Relaxed structures from a DFT study of interstitial W in Si (Fd-3m)

They can include metastable forms and reference structures, such as a clean host or a free molecule. Learned potentials proposed many of the starting structures, and made any amorphous part.

A periodic cell (Si256W, charge +1, net moment 1 μB), relaxed in HSE06:
257
Lattice="-10.8781 10.8781 10.8781 10.8781 -10.8781 10.8781 10.8781 10.8781 -10.8781" pbc="T T T"
Si 8.157 10.907 -8.13
Si 9.502 6.789 -6.783
Si 6.813 9.51 -6.794
Si 8.151 8.148 -5.432
Si 9.515 4.074 -4.076
Si 6.792 6.791 -4.073
Si 12.22 6.785 -4.063
Si 4.079 9.516 -4.08
Si 9.512 9.51 -4.093
Si 6.776 12.222 -4.057
Si 5.437 2.721 -2.718
Si 10.878 2.717 -2.718
Si 16.314 2.72 -2.722
Si 8.158 5.437 -2.717
Si 13.599 5.433 -2.713
Si 5.437 8.159 -2.718
Si 10.873 8.163 -2.717
Si 2.719 10.878 -2.72
Si 8.164 10.874 -2.719
Si 5.427 13.6 -2.708
Si 9.518 1.358 -1.359
Si 14.956 1.364 -1.358
Si 6.798 4.077 -1.357
Si 12.234 4.078 -1.357
Si 4.077 6.8 -1.358
Si 9.513 6.801 -1.358
Si 1.359 9.518 -1.36
Si 6.799 9.517 -1.36
Si 4.072 12.235 -1.353
Si 10.878 -0.001 0
Si 16.314 0.005 0.005
Si 8.159 2.719 0.001
Si 13.595 2.72 0.002
Si 2.744 2.77 -0.026
Si -0.005 5.442 0.005
Si 5.444 5.445 -0.002
Si 10.876 5.441 -0.001
Si 2.718 8.159 0.001
Si 8.157 8.16 0.002
Si 0 10.878 0
Si 5.439 10.878 0
Si 2.714 13.597 0.005
Si 0.002 16.311 -0.002
Si 1.426 1.361 1.293
Si 1.381 17.666 1.338
Si 9.519 -1.357 1.362
Si 14.956 -1.358 1.362
Si 6.8 1.358 1.361
Si 12.236 1.359 1.36
Si 17.691 1.366 1.352
Si 4.092 4.095 1.377
Si 9.518 4.08 1.359
Si 14.957 4.079 1.358
Si 1.357 6.8 1.361
Si 6.8 6.802 1.363
Si 12.237 6.799 1.359
Si -1.36 9.52 1.359
Si 4.079 9.518 1.36
Si 9.518 9.518 1.361
Si 1.356 12.237 1.363
Si 6.8 12.236 1.359
Si -1.359 14.955 1.361
Si 4.083 14.953 1.359
Si 10.878 -2.72 2.719
Si 16.314 -2.715 2.724
W -0.001 0 2.72
Si 2.787 -0.004 2.716
Si 8.161 0.003 2.722
Si 13.595 0 2.719
Si -0.029 2.723 2.748
Si 5.447 2.721 2.723
Si 10.877 2.719 2.718
Si 16.316 2.714 2.715
Si -2.714 5.44 2.715
Si 2.714 5.442 2.724
Si 8.16 5.441 2.72
Si 13.597 5.439 2.719
Si 0 8.161 2.719
Si 5.437 8.158 2.721
Si 10.878 8.158 2.719
Si -2.72 10.879 2.718
Si 2.719 10.878 2.719
Si 8.158 10.877 2.72
Si -0.003 13.595 2.722
Si 5.44 13.595 2.719
Si -2.721 16.309 2.723
Si 2.721 16.311 2.717
Si 0.003 18.969 2.716
Si 9.518 -4.078 4.078
Si 14.955 -4.078 4.084
Si 1.427 -1.428 4.08
Si 6.8 -1.358 4.078
Si 12.236 -1.36 4.079
Si 4.088 1.376 4.095
Si 9.519 1.363 4.082
Si 14.957 1.357 4.077
Si 1.368 4.066 4.085
Si 6.804 4.083 4.082
Si 12.238 4.078 4.077
Si -1.358 6.799 4.077
Si 4.077 6.801 4.084
Si 9.519 6.8 4.079
Si -4.078 9.518 4.077
Si 1.36 9.52 4.079
Si 6.798 9.518 4.079
Si -1.363 12.237 4.082
Si 4.078 12.238 4.078
Si -4.084 14.952 4.082
Si 1.358 14.955 4.078
Si -1.448 1.45 4.167
Si 5.437 -5.437 5.441
Si 10.878 -5.437 5.437
Si 8.159 -2.718 5.438
Si 13.595 -2.718 5.44
Si -0.029 0.029 5.44
Si 5.447 0.004 5.44
Si 10.877 -0.001 5.439
Si 16.316 -0.004 5.433
Si 2.73 2.727 5.446
Si 8.161 2.723 5.443
Si 13.597 2.717 5.436
Si 0.003 5.44 5.433
Si 5.441 5.442 5.439
Si 10.878 5.437 5.436
Si -2.718 8.159 5.437
Si 2.717 8.161 5.44
Si 8.159 8.16 5.438
Si -5.438 10.878 5.436
Si 0.001 10.879 5.439
Si 5.437 10.878 5.437
Si -2.724 13.595 5.443
Si 2.718 13.597 5.438
Si -0.004 16.309 5.44
Si 2.744 -2.745 5.491
Si -2.793 2.791 5.512
Si 9.515 -6.795 6.793
Si 6.798 -4.076 6.797
Si 12.234 -4.077 6.797
Si 9.518 -1.36 6.799
Si 4.092 -1.343 6.815
Si 1.367 1.366 6.785
Si 6.803 1.363 6.803
Si 12.238 1.357 6.797
Si -1.345 4.1 6.82
Si 4.086 4.086 6.805
Si 9.521 4.082 6.802
Si 14.955 4.076 6.796
Si -4.077 6.801 6.796
Si 1.361 6.799 6.799
Si 6.801 6.802 6.799
Si 12.238 6.795 6.794
Si -6.796 9.517 6.794
Si -1.358 9.518 6.797
Si 4.076 9.522 6.797
Si 9.519 9.52 6.797
Si -4.083 12.235 6.802
Si 1.359 12.238 6.8
Si 6.794 12.241 6.794
Si 4.076 14.957 6.797
Si 8.158 -5.436 8.156
Si 13.599 -5.433 8.153
Si 5.444 -2.721 8.165
Si 10.876 -2.72 8.16
Si 2.714 0.005 8.161
Si 8.16 0 8.16
Si 0.003 2.714 8.159
Si 5.441 2.72 8.161
Si 10.878 2.717 8.157
Si 2.719 5.441 8.16
Si 8.156 5.441 8.16
Si 13.596 5.435 8.155
Si -2.722 5.451 8.17
Si -5.436 8.16 8.155
Si 0 8.159 8.158
Si 5.433 8.157 8.153
Si 10.88 8.157 8.153
Si -2.717 10.878 8.157
Si 2.72 10.88 8.161
Si 8.157 10.882 8.15
Si 9.502 -9.502 9.509
Si 6.792 -6.792 9.511
Si 12.22 -6.783 9.505
Si 4.077 -4.077 9.519
Si 9.513 -4.078 9.52
Si 1.357 -1.358 9.519
Si 6.8 -1.357 9.521
Si -1.358 1.357 9.519
Si 4.077 1.364 9.52
Si 9.519 1.36 9.519
Si -4.077 4.076 9.52
Si 1.361 4.079 9.518
Si 6.8 4.079 9.521
Si 12.238 4.075 9.515
Si -6.788 6.787 9.507
Si -1.358 6.806 9.525
Si 4.078 6.801 9.52
Si 9.527 6.798 9.518
Si -9.497 9.497 9.507
Si -4.075 9.517 9.515
Si 1.36 9.519 9.518
Si 6.782 9.536 9.505
Si -6.798 12.229 9.517
Si 8.151 -8.151 10.867
Si 5.437 -5.437 10.878
Si 2.718 -2.718 10.878
Si 8.157 -2.717 10.88
Si 0 0 10.881
Si 5.437 0.001 10.877
Si -2.718 2.717 10.878
Si 2.717 2.72 10.88
Si 8.159 2.719 10.879
Si -5.436 5.435 10.879
Si 0 5.439 10.878
Si 5.432 5.433 10.876
Si -8.145 8.144 10.864
Si 8.106 8.133 10.853
Si -2.72 8.163 10.883
Si 2.719 8.16 10.879
Si -5.433 10.876 10.876
Si 9.512 -6.812 12.229
Si 6.799 -4.079 12.236
Si 4.079 -1.359 12.237
Si 1.359 1.359 12.239
Si 6.798 1.36 12.238
Si -1.358 4.078 12.237
Si 4.076 4.078 12.241
Si -4.075 6.795 12.237
Si 1.36 6.799 12.238
Si -6.788 9.497 12.216
Si 9.517 9.45 12.169
Si 6.782 6.785 12.255
Si 5.439 -2.72 13.597
Si 2.719 -0.001 13.597
Si 0.001 2.719 13.598
Si 5.437 2.717 13.598
Si -2.717 5.437 13.597
Si 2.72 5.441 13.599
Si -5.434 8.157 13.596
Si 6.777 -6.778 14.942
Si -6.799 6.798 14.948
Si 4.072 -4.072 14.955
Si 1.357 -1.357 14.956
Si -1.363 1.363 14.956
Si 4.078 1.358 14.957
Si -4.083 4.082 14.954
Si 1.359 4.08 14.958
Si 5.427 -5.427 16.319
Si 2.714 -2.715 16.317
Si -0.003 0.003 16.315
Si -2.724 2.723 16.315
Si 2.718 2.719 16.317
Si 5.436 5.437 16.317
Si 1.358 1.358 17.675
Si 4.076 4.077 17.677
Si 2.721 -0.002 19.03
Si -0.004 2.721 19.028
Si 0.003 -0.004 21.688

A periodic cell (Si256W), relaxed in HSE06:
257
Lattice="-10.8781 10.8781 10.8781 10.8781 -10.8781 10.8781 10.8781 10.8781 -10.8781" pbc="T T T"
Si 9.509 6.807 -6.791
Si 6.806 9.51 -6.791
Si 8.15 8.151 -5.432
Si 9.516 4.078 -4.079
Si 14.955 4.08 -4.082
Si 6.793 6.794 -4.074
Si 12.225 6.79 -4.07
Si 4.077 9.517 -4.079
Si 9.51 9.51 -4.088
Si 6.789 12.225 -4.07
Si 10.876 2.719 -2.719
Si 16.314 2.72 -2.722
Si 8.157 5.437 -2.717
Si 13.597 5.436 -2.717
Si 5.436 8.158 -2.717
Si 10.871 8.161 -2.719
Si 2.718 10.877 -2.719
Si 8.161 10.871 -2.719
Si 5.435 13.597 -2.716
Si 9.517 1.359 -1.359
Si 14.955 1.361 -1.361
Si 6.798 4.077 -1.358
Si 12.235 4.078 -1.358
Si 4.077 6.799 -1.358
Si 9.516 6.798 -1.358
Si 1.358 9.518 -1.359
Si 6.798 9.517 -1.358
Si 4.077 12.236 -1.358
Si 1.361 14.956 -1.361
Si 10.878 0 0
Si 16.316 0.007 0.002
Si 8.156 2.717 0.002
Si 13.596 2.72 0
Si 2.75 2.751 -0.031
Si 5.442 5.442 0
Si 10.876 5.438 0.001
Si 2.717 8.157 0.002
Si 8.158 8.159 0.001
Si 0 10.878 0
Si 5.438 10.877 0.001
Si 2.719 13.597 0
Si 0.006 16.317 0.002
Si 1.407 1.408 1.312
Si 9.518 -1.359 1.36
Si 14.96 -1.357 1.362
Si 6.795 1.358 1.362
Si 12.237 1.36 1.36
Si 17.684 1.369 1.351
Si 4.088 4.088 1.372
Si 9.517 4.078 1.361
Si 14.955 4.08 1.358
Si 1.357 6.796 1.362
Si 6.8 6.801 1.362
Si 12.236 6.8 1.359
Si -1.36 9.518 1.36
Si 4.078 9.517 1.361
Si 9.518 9.519 1.36
Si 1.359 12.238 1.36
Si 6.799 12.237 1.359
Si -1.358 14.961 1.362
Si 4.08 14.956 1.358
Si 1.368 17.685 1.351
Si 10.878 -2.719 2.719
Si 16.316 -2.717 2.726
W -0.001 0 2.719
Si 2.747 0 2.719
Si 8.158 0 2.719
Si 13.597 0 2.719
Si 19.008 0.001 2.719
Si -0.001 2.748 2.72
Si 5.439 2.717 2.726
Si 10.878 2.719 2.719
Si 16.316 2.717 2.713
Si 2.717 5.44 2.726
Si 8.159 5.44 2.721
Si 13.596 5.44 2.718
Si 0 8.159 2.72
Si 5.439 8.16 2.721
Si 10.878 8.159 2.719
Si -2.719 10.878 2.719
Si 2.719 10.878 2.719
Si 8.159 10.878 2.719
Si -0.001 13.598 2.719
Si 5.439 13.597 2.718
Si -2.718 16.317 2.726
Si 2.716 16.317 2.713
Si 0 19.01 2.72
Si 9.517 -4.078 4.078
Si 14.955 -4.08 4.081
Si 1.407 -1.408 4.127
Si 6.795 -1.357 4.077
Si 12.237 -1.359 4.079
Si -1.408 1.408 4.128
Si 4.071 1.368 4.087
Si 9.518 1.36 4.079
Si 14.96 1.358 4.077
Si 1.368 4.072 4.088
Si 6.8 4.08 4.081
Si 12.238 4.079 4.078
Si -1.358 6.796 4.077
Si 4.08 6.801 4.081
Si 9.519 6.8 4.08
Si -4.079 9.518 4.078
Si 1.359 9.519 4.079
Si 6.799 9.52 4.08
Si -1.36 12.238 4.079
Si 4.078 12.239 4.078
Si -4.081 14.956 4.081
Si 1.357 14.961 4.077
Si 10.876 -5.438 5.438
Si 16.314 -5.441 5.44
Si 8.156 -2.717 5.436
Si 13.596 -2.719 5.439
Si 5.439 0.007 5.436
Si 10.878 0 5.438
Si 16.316 -0.007 5.436
Si 2.727 2.727 5.446
Si 8.159 2.72 5.439
Si 13.599 2.717 5.436
Si 0.006 5.439 5.436
Si 5.441 5.442 5.44
Si 10.879 5.438 5.438
Si -2.718 8.157 5.436
Si 2.719 8.16 5.439
Si 8.161 8.161 5.441
Si -5.439 10.877 5.438
Si 0 10.878 5.438
Si 5.438 10.88 5.438
Si -2.72 13.597 5.439
Si 2.717 13.6 5.436
Si -0.007 16.317 5.436
Si 2.75 -2.75 5.47
Si -0.001 0 5.466
Si -2.751 2.75 5.47
Si 9.516 -6.798 6.797
Si 14.955 -6.801 6.799
Si 6.798 -4.077 6.796
Si 12.235 -4.077 6.797
Si 9.517 -1.359 6.798
Si 4.088 -1.347 6.808
Si 1.368 1.368 6.791
Si 6.8 1.361 6.8
Si 12.239 1.359 6.798
Si -1.348 4.088 6.808
Si 4.084 4.085 6.804
Si 9.52 4.078 6.797
Si 14.957 4.077 6.797
Si -4.078 6.799 6.797
Si 1.361 6.801 6.8
Si 6.801 6.801 6.799
Si 12.239 6.798 6.797
Si -6.798 9.517 6.797
Si -1.359 9.517 6.798
Si 4.077 9.521 6.797
Si 9.52 9.521 6.802
Si -4.078 12.236 6.797
Si 1.358 12.239 6.798
Si 6.797 12.239 6.797
Si 8.157 -5.437 8.156
Si 13.597 -5.436 8.155
Si 5.442 -2.719 8.162
Si 10.876 -2.719 8.158
Si 2.717 0.007 8.159
Si 8.159 0.002 8.159
Si 0.006 2.717 8.159
Si 5.441 2.72 8.161
Si 10.879 2.719 8.158
Si -2.719 5.442 8.161
Si 2.72 5.442 8.161
Si 8.159 5.436 8.155
Si 13.598 5.437 8.156
Si -5.437 8.158 8.156
Si 0.001 8.16 8.159
Si 5.436 8.159 8.156
Si 10.884 8.161 8.158
Si -2.719 10.877 8.158
Si 2.718 10.88 8.158
Si 8.161 10.885 8.158
Si -5.437 13.597 8.156
Si 9.51 -9.51 9.526
Si 6.793 -6.793 9.513
Si 12.225 -6.79 9.509
Si 4.077 -4.077 9.518
Si 9.516 -4.077 9.517
Si 1.357 -1.357 9.515
Si 6.8 -1.357 9.52
Si -1.358 1.358 9.515
Si 4.08 1.362 9.52
Si 9.519 1.361 9.519
Si -4.078 4.077 9.518
Si 1.361 4.08 9.52
Si 6.801 4.08 9.52
Si -6.794 6.794 9.513
Si -1.358 6.801 9.52
Si 4.079 6.801 9.52
Si 9.53 6.79 9.509
Si -9.51 9.51 9.526
Si -4.078 9.517 9.517
Si 1.36 9.52 9.519
Si 6.79 9.531 9.51
Si -6.791 12.225 9.51
Si 8.127 8.127 10.848
Si 8.15 -8.151 10.87
Si 5.436 -5.436 10.877
Si 10.871 -5.439 10.88
Si 2.717 -2.717 10.876
Si 8.158 -2.718 10.878
Si -0.001 0 10.878
Si 5.439 0.002 10.879
Si -2.718 2.717 10.876
Si 2.719 2.72 10.879
Si 8.161 2.722 10.88
Si -5.437 5.437 10.877
Si 0.001 5.44 10.879
Si 5.435 5.436 10.879
Si -8.151 8.151 10.87
Si -2.719 8.159 10.878
Si 2.721 8.161 10.88
Si -5.439 10.871 10.881
Si 9.509 -6.807 12.229
Si 6.797 -4.077 12.236
Si 4.078 -1.358 12.237
Si 1.359 1.36 12.238
Si 6.799 1.361 12.239
Si -1.359 4.078 12.237
Si 4.077 4.078 12.24
Si -4.078 6.798 12.236
Si 1.36 6.8 12.239
Si -6.807 9.51 12.229
Si 9.47 9.471 12.19
Si 6.789 6.79 12.251
Si 8.161 -5.439 13.591
Si 5.438 -2.719 13.596
Si 2.719 0 13.598
Si 0 2.719 13.598
Si 5.438 2.719 13.599
Si -2.719 5.438 13.596
Si 2.718 5.439 13.599
Si -5.439 8.161 13.591
Si 6.789 -6.79 14.945
Si -6.791 6.791 14.945
Si 4.077 -4.077 14.955
Si 1.359 -1.359 14.957
Si -1.36 1.36 14.957
Si 4.078 1.359 14.958
Si -4.078 4.078 14.955
Si 1.358 4.079 14.958
Si 5.436 -5.436 16.316
Si 2.719 -2.719 16.316
Si -0.001 0 16.317
Si -2.72 2.72 16.316
Si 2.717 2.717 16.319
Si -5.437 5.436 16.316
Si 1.357 1.358 17.68
Si 2.717 -0.007 19.036
Si -0.007 2.717 19.036
Si -0.001 0 21.728

A periodic cell (Si256W, charge +1, net moment 1 μB), relaxed in DD-r2SCAN (8.5% exact exchange):
257
Lattice="-10.8755 10.8755 10.8755 10.8755 -10.8755 10.8755 10.8755 10.8755 -10.8755" pbc="T T T"
Si 8.153 10.902 -8.13
Si 9.5 6.787 -6.782
Si 6.81 9.507 -6.791
Si 8.149 8.145 -5.43
Si 9.513 4.073 -4.075
Si 6.79 6.789 -4.072
Si 12.218 6.783 -4.063
Si 4.078 9.513 -4.079
Si 9.51 9.507 -4.091
Si 6.777 12.219 -4.058
Si 5.436 2.72 -2.718
Si 10.875 2.716 -2.717
Si 8.156 5.435 -2.717
Si 13.596 5.432 -2.713
Si 5.436 8.156 -2.717
Si 10.871 8.16 -2.716
Si 2.719 10.874 -2.72
Si 8.162 10.871 -2.718
Si 5.426 13.596 -2.708
Si 9.516 1.357 -1.359
Si 14.952 1.364 -1.358
Si 6.797 4.076 -1.357
Si 12.232 4.076 -1.357
Si 4.076 6.798 -1.358
Si 9.511 6.798 -1.358
Si 1.359 9.515 -1.36
Si 6.797 9.513 -1.359
Si 4.072 12.232 -1.353
Si 10.875 -0.001 0
Si 16.31 0.004 0.004
Si 8.157 2.717 0.001
Si 13.592 2.719 0.001
Si 2.743 2.767 -0.024
Si -0.005 5.441 0.004
Si 5.443 5.443 -0.002
Si 10.874 5.439 -0.001
Si 2.718 8.156 0.001
Si 8.156 8.158 0.002
Si 0.001 10.875 -0.001
Si 5.438 10.874 0
Si 2.715 13.594 0.004
Si 0.002 16.307 -0.002
Si 1.424 1.36 1.294
Si 1.38 17.662 1.338
Si 9.517 -1.357 1.362
Si 14.953 -1.358 1.361
Si 6.799 1.357 1.361
Si 12.234 1.358 1.359
Si 17.685 1.365 1.351
Si 4.091 4.093 1.376
Si 9.516 4.078 1.359
Si 14.953 4.078 1.357
Si 1.357 6.798 1.361
Si 6.798 6.799 1.362
Si 12.235 6.797 1.358
Si -1.359 9.517 1.359
Si 4.078 9.515 1.359
Si 9.517 9.515 1.36
Si 1.357 12.233 1.362
Si 6.799 12.232 1.359
Si 4.082 14.949 1.358
Si -1.358 14.952 1.361
Si 10.875 -2.72 2.718
Si 16.31 -2.715 2.723
W -0.003 0.002 2.722
Si 2.785 -0.004 2.716
Si 8.159 0.002 2.721
Si 13.592 -0.001 2.718
Si -0.027 2.723 2.746
Si 5.446 2.72 2.722
Si 10.875 2.718 2.718
Si 16.312 2.713 2.715
Si -2.714 5.439 2.715
Si 2.715 5.441 2.723
Si 8.159 5.439 2.719
Si 13.594 5.437 2.718
Si 0 8.159 2.718
Si 5.436 8.156 2.72
Si 10.876 8.156 2.719
Si -2.719 10.876 2.718
Si 2.719 10.875 2.718
Si 8.157 10.874 2.719
Si -0.003 13.591 2.721
Si 5.44 13.591 2.718
Si -2.721 16.305 2.722
Si 2.721 16.307 2.716
Si 0.003 18.965 2.716
Si 9.516 -4.078 4.077
Si 14.952 -4.077 4.083
Si 1.425 -1.426 4.079
Si 6.799 -1.358 4.076
Si 12.234 -1.36 4.078
Si 4.088 1.375 4.094
Si 9.517 1.362 4.081
Si 14.954 1.356 4.075
Si 1.368 4.065 4.084
Si 6.802 4.082 4.081
Si 12.235 4.076 4.076
Si -1.357 6.797 4.076
Si 4.077 6.798 4.083
Si 9.518 6.798 4.078
Si -4.077 9.515 4.076
Si 1.36 9.517 4.078
Si 6.797 9.516 4.078
Si -1.362 12.234 4.081
Si 4.077 12.235 4.077
Si -4.082 14.948 4.081
Si 1.358 14.952 4.076
Si -1.444 1.444 4.162
Si 5.436 -5.437 5.44
Si 10.875 -5.436 5.435
Si 8.157 -2.718 5.436
Si 13.592 -2.718 5.438
Si -0.027 0.026 5.442
Si 5.446 0.003 5.439
Si 10.875 -0.001 5.437
Si 16.312 -0.005 5.432
Si 2.73 2.727 5.446
Si 8.159 2.722 5.441
Si 13.594 2.716 5.435
Si 0.004 5.439 5.432
Si 5.44 5.44 5.438
Si 10.876 5.435 5.435
Si -2.716 8.156 5.435
Si 2.717 8.159 5.438
Si 8.158 8.157 5.437
Si -5.436 10.874 5.435
Si 0.001 10.876 5.437
Si 5.436 10.875 5.435
Si -2.722 13.592 5.441
Si 2.718 13.594 5.436
Si -0.004 16.305 5.439
Si 2.743 -2.744 5.487
Si -2.788 2.787 5.506
Si 9.513 -6.794 6.792
Si 6.797 -4.076 6.795
Si 12.232 -4.076 6.796
Si 9.516 -1.36 6.797
Si 4.091 -1.343 6.812
Si 1.368 1.365 6.784
Si 6.802 1.362 6.801
Si 12.235 1.357 6.795
Si -1.344 4.098 6.817
Si 4.086 4.085 6.804
Si 9.519 4.08 6.8
Si 14.952 4.075 6.794
Si -4.075 6.798 6.794
Si 1.361 6.797 6.797
Si 6.799 6.8 6.797
Si 12.236 6.793 6.792
Si -6.794 9.515 6.792
Si -1.357 9.515 6.795
Si 4.076 9.519 6.796
Si 9.518 9.517 6.795
Si -4.081 12.231 6.8
Si 1.359 12.235 6.798
Si 6.793 12.238 6.792
Si 4.075 14.953 6.795
Si 8.155 10.879 8.148
Si 8.156 -5.436 8.154
Si 13.596 -5.433 8.151
Si 5.443 -2.721 8.162
Si 10.874 -2.72 8.158
Si 2.714 0.004 8.159
Si 8.159 0 8.158
Si 0.004 2.713 8.158
Si 5.44 2.719 8.159
Si 10.876 2.716 8.155
Si -2.721 5.448 8.167
Si 2.719 5.439 8.158
Si 8.154 5.439 8.158
Si 13.593 5.433 8.153
Si -5.434 8.157 8.153
Si 0.001 8.156 8.156
Si 5.432 8.155 8.151
Si 10.878 8.154 8.15
Si -2.716 10.874 8.155
Si 2.719 10.876 8.158
Si 5.435 13.594 8.154
Si 9.5 -9.501 9.507
Si 6.79 -6.791 9.508
Si 12.218 -6.782 9.503
Si 4.076 -4.077 9.517
Si 9.511 -4.077 9.517
Si 1.357 -1.358 9.517
Si 6.798 -1.357 9.518
Si -1.357 1.356 9.516
Si 4.077 1.364 9.517
Si 9.518 1.359 9.517
Si -4.075 4.075 9.517
Si 1.361 4.078 9.516
Si 6.799 4.078 9.519
Si 12.236 4.073 9.512
Si -6.786 6.786 9.505
Si -1.357 6.803 9.522
Si 4.077 6.799 9.518
Si 9.525 6.796 9.515
Si -9.495 9.495 9.505
Si -4.074 9.515 9.512
Si 1.36 9.516 9.516
Si 6.782 9.532 9.503
Si -6.796 12.226 9.515
Si 8.149 -8.149 10.864
Si 5.436 -5.436 10.875
Si 2.718 -2.718 10.875
Si 8.156 -2.717 10.877
Si 0 -0.001 10.878
Si 5.436 0.001 10.875
Si -2.716 2.716 10.876
Si 2.717 2.719 10.878
Si 8.158 2.718 10.876
Si -5.434 5.433 10.876
Si 0.001 5.437 10.875
Si 5.432 5.432 10.874
Si -8.142 8.142 10.861
Si 8.107 8.132 10.851
Si -2.719 8.16 10.879
Si 2.719 8.157 10.876
Si -5.432 10.873 10.873
Si 9.51 -6.81 12.226
Si 6.797 -4.079 12.233
Si 4.078 -1.36 12.234
Si 1.36 1.358 12.236
Si 6.796 1.359 12.235
Si -1.357 4.076 12.234
Si 4.076 4.076 12.238
Si -4.074 6.793 12.234
Si 1.36 6.797 12.235
Si 9.515 9.45 12.169
Si -6.787 9.495 12.214
Si 6.782 6.783 12.251
Si 5.438 -2.719 13.594
Si 2.719 -0.001 13.594
Si 0.001 2.718 13.595
Si 5.436 2.716 13.594
Si -2.716 5.435 13.594
Si 2.719 5.439 13.595
Si -5.432 8.154 13.592
Si 6.777 -6.777 14.938
Si -6.796 6.796 14.945
Si 4.072 -4.072 14.951
Si 1.357 -1.357 14.952
Si -1.362 1.362 14.953
Si 4.077 1.357 14.954
Si -4.081 4.08 14.95
Si 1.359 4.078 14.954
Si 5.427 -5.427 16.316
Si 2.715 -2.715 16.313
Si -0.002 0.002 16.311
Si -2.722 2.722 16.311
Si 2.718 2.717 16.313
Si 5.435 5.435 16.313
Si 1.358 1.357 17.671
Si 4.075 4.076 17.672
Si 2.721 -0.003 19.026
Si -0.004 2.72 19.024
Si 0.003 -0.004 21.684
